Relaxed surfaces of MgZr5Ru6 (P-3m1)

Miller indices refer to the conventional cell with roughly a = 4.6 Å, c = 11.2 Å. A slab's termination, or an adsorbate's site, needn't be the most stable one. Unless it was free, the lattice is the bulk crystal's, which may come from another functional.

A (10-13) slab (8 Mg, 48 Ru and 40 Zr atoms), relaxed in r2SCAN:
96
Lattice="9.1627 0 0 2.2907 16.3163 0 0 0 25.855" pbc="T T F"
Zr 9.163 3.543 7.724
Ru 2.296 13.214 8.017
Ru 6.879 13.229 7.999
Zr 2.436 5.85 8.073
Zr 6.73 5.851 8.072
Zr 9.167 8.298 8.545
Ru 4.547 15.404 8.468
Ru 9.2 15.406 8.469
Zr 4.577 8.393 8.589
Ru 9.162 1.324 8.833
Mg 2.275 10.597 8.813
Mg 6.887 10.599 8.795
Ru 4.583 1.365 8.913
Ru 2.204 3.606 9.188
Ru 6.959 3.605 9.185
Zr 4.584 12.742 9.166
Zr 9.162 12.745 9.168
Ru 9.165 5.718 9.414
Ru 4.579 5.808 9.534
Zr 6.873 15.037 9.713
Ru 2.287 7.886 9.814
Ru 6.875 7.88 9.806
Zr 2.291 14.996 9.758
Zr 2.318 0.96 10.193
Zr 6.845 0.961 10.198
Ru 4.579 10.193 10.389
Ru 9.165 10.155 10.357
Zr 4.58 3.221 10.67
Zr 9.164 3.188 10.833
Ru 2.291 12.41 10.884
Ru 6.873 12.415 10.872
Zr 6.884 5.476 11.248
Zr 2.279 5.49 11.256
Ru 4.584 14.673 11.376
Ru 9.161 14.672 11.376
Mg 9.165 7.617 11.534
Mg 4.579 7.634 11.561
Zr 6.879 9.804 11.842
Ru 4.583 0.645 11.879
Ru 9.161 0.642 11.894
Zr 2.285 9.791 11.904
Ru 2.308 2.849 12.32
Ru 6.855 2.851 12.325
Zr 4.578 12.079 12.42
Zr 9.166 12.076 12.412
Ru 4.586 5.033 12.674
Ru 9.159 5.044 12.703
Zr 2.289 14.338 12.944
Zr 6.874 14.35 12.911
Ru 2.286 7.339 13.181
Ru 6.876 7.329 13.152
Zr 2.294 0.293 13.435
Zr 6.869 0.296 13.443
Ru 4.564 9.523 13.535
Ru 9.179 9.521 13.53
Zr 4.587 2.582 13.951
Zr 9.156 2.568 14.013
Ru 2.289 11.727 13.976
Ru 6.874 11.73 13.961
Mg 2.293 4.738 14.294
Mg 6.87 4.755 14.321
Ru 4.579 14.016 14.479
Ru 9.164 14.016 14.479
Zr 4.593 6.883 14.599
Zr 9.151 6.896 14.607
Zr 6.87 9.184 15.022
Ru 2.289 16.273 14.983
Ru 6.872 16.279 14.971
Zr 2.292 9.151 15.185
Ru 2.293 2.179 15.466
Ru 6.87 2.218 15.498
Zr 4.554 11.413 15.662
Zr 9.189 11.412 15.657
Ru 4.585 4.487 16.041
Ru 9.16 4.493 16.049
Zr 2.29 13.652 16.142
Zr 6.871 13.693 16.097
Ru 2.293 6.564 16.321
Ru 6.87 6.655 16.441
Ru 4.668 8.766 16.667
Ru 9.076 8.767 16.67
Zr 4.579 15.946 16.689
Zr 9.164 15.944 16.687
Ru 2.289 11.008 16.942
Mg 4.597 1.776 17.042
Ru 6.873 11.049 17.022
Mg 9.147 1.773 17.06
Zr 2.295 3.979 17.266
Zr 6.868 4.074 17.31
Ru 4.616 13.285 17.387
Ru 9.125 13.282 17.386
Zr 4.436 6.522 17.782
Zr 9.304 6.521 17.783
Ru 6.867 15.475 17.838
Ru 2.284 15.46 17.856
Zr 6.871 8.829 18.131
